Relaxed crystal structures

AgGaCl4 (P-42c), relaxed in HSE06:
{"group": "P-42c", "cell": {"a": 6.147, "c": 10.454}, "sites": [["Ag", "2e", 0, 0, 0], ["Ga", "2b", 0.5, 0, 0.25], ["Cl", "8n", 0.2961, 0.2118, 0.1313]]}

LiAgGaAlS4 (I-4), relaxed in HSE06:
{"group": "I-4", "cell": {"a": 5.676, "c": 10.293}, "sites": [["Ag", "2a", 0, 0, 0], ["Ga", "2b", 0, 0, 0.5], ["Li", "2c", 0, 0.5, 0.25], ["Al", "2d", 0, 0.5, 0.75], ["S", "8g", 0.2847, 0.2566, 0.1311]]}

Li2AgGaSiS5 (P21), relaxed in HSE06:
{"group": "P2_1", "cell": {"a": 6.405, "b": 6.37, "c": 10.479, "beta": 108.2}, "sites": [["Li", "2a", 0.176, 0, -0.0003], ["Li", "2a", 0.3718, -0.0024, 0.4053], ["Si", "2a", 0.5901, 0.0151, 0.7956], ["Ag", "2a", 0.7396, 0.004, 0.1782], ["Ga", "2a", 0.9835, 0.0129, 0.5998], ["S", "2a", 0.3473, 0.389, 0.3831], ["S", "2a", 0.737, 0.4058, 0.2126], ["S", "2a", 0.9796, 0.3719, 0.5907], ["S", "2a", 0.1927, 0.3765, 0.0339], ["S", "2a", 0.6097, 0.3412, 0.7942]]}

Li2AgGaSiS5 (P21), relaxed in HSE06:
{"group": "P2_1", "cell": {"a": 6.48, "b": 6.359, "c": 10.41, "beta": 108.21}, "sites": [["Ag", "2a", 0.1827, -0.005, -0.0023], ["Li", "2a", 0.3709, -0.0133, 0.4101], ["Si", "2a", 0.5826, 0.0081, 0.7943], ["Li", "2a", 0.7395, -0.0129, 0.189], ["Ga", "2a", 0.9839, 0.0037, 0.5982], ["S", "2a", 0.3405, 0.3786, 0.3802], ["S", "2a", 0.7361, 0.3775, 0.2215], ["S", "2a", 0.9839, 0.3637, 0.596], ["S", "2a", 0.2091, 0.393, 0.0241], ["S", "2a", 0.5779, 0.3349, 0.7829]]}

AgGaAl2S5 (P21), relaxed in HSE06:
{"group": "P2_1", "cell": {"a": 6.737, "b": 6.221, "c": 9.945, "beta": 109.86}, "sites": [["Al", "2a", 0.1415, 0.014, 0.0017], ["Al", "2a", 0.3681, 0, 0.3924], ["Ag", "2a", 0.7314, 0.0185, 0.1772], ["Ga", "2a", 0.9741, -0.0027, 0.6144], ["S", "2a", 0.9417, 0.3739, 0.583], ["S", "2a", 0.3619, 0.3689, 0.4138], ["S", "2a", 0.7604, 0.4235, 0.1902], ["S", "2a", 0.1715, 0.3709, 0.0269], ["S", "2a", 0.6067, 0.3685, 0.8043]]}

LiAgMgGaAlS5 (P21), relaxed in HSE06:
{"group": "P2_1", "cell": {"a": 6.601, "b": 6.421, "c": 10.521, "beta": 108.12}, "sites": [["Mg", "2a", 0.1732, 0, 0.0014], ["Al", "2a", 0.3738, -0.0018, 0.4023], ["Ag", "2a", 0.5581, 0.0023, 0.7947], ["Ga", "2a", 0.7917, 0.0145, 0.2084], ["Li", "2a", 0.9625, -0.0029, 0.5928], ["S", "2a", 0.5446, 0.4036, 0.7862], ["S", "2a", 0.1693, 0.3806, 0.983], ["S", "2a", 0.3852, 0.3513, 0.4202], ["S", "2a", 0.9532, 0.3804, 0.6087], ["S", "2a", 0.8033, 0.362, 0.2053]]}

LiAgZnGaAlS5 (P21), relaxed in HSE06:
{"group": "P2_1", "cell": {"a": 6.566, "b": 6.377, "c": 10.389, "beta": 108.45}, "sites": [["Zn", "2a", 0.1647, 0.003, -0.0008], ["Al", "2a", 0.3706, 0.0008, 0.3982], ["Ag", "2a", 0.5593, 0.0077, 0.7931], ["Ga", "2a", 0.7874, 0.0153, 0.2009], ["Li", "2a", 0.9657, 0.0007, 0.5964], ["S", "2a", 0.5533, 0.4087, 0.7951], ["S", "2a", 0.1617, 0.3729, 0.9874], ["S", "2a", 0.3841, 0.3548, 0.4218], ["S", "2a", 0.9576, 0.3848, 0.6102], ["S", "2a", 0.7975, 0.3665, 0.1965]]}
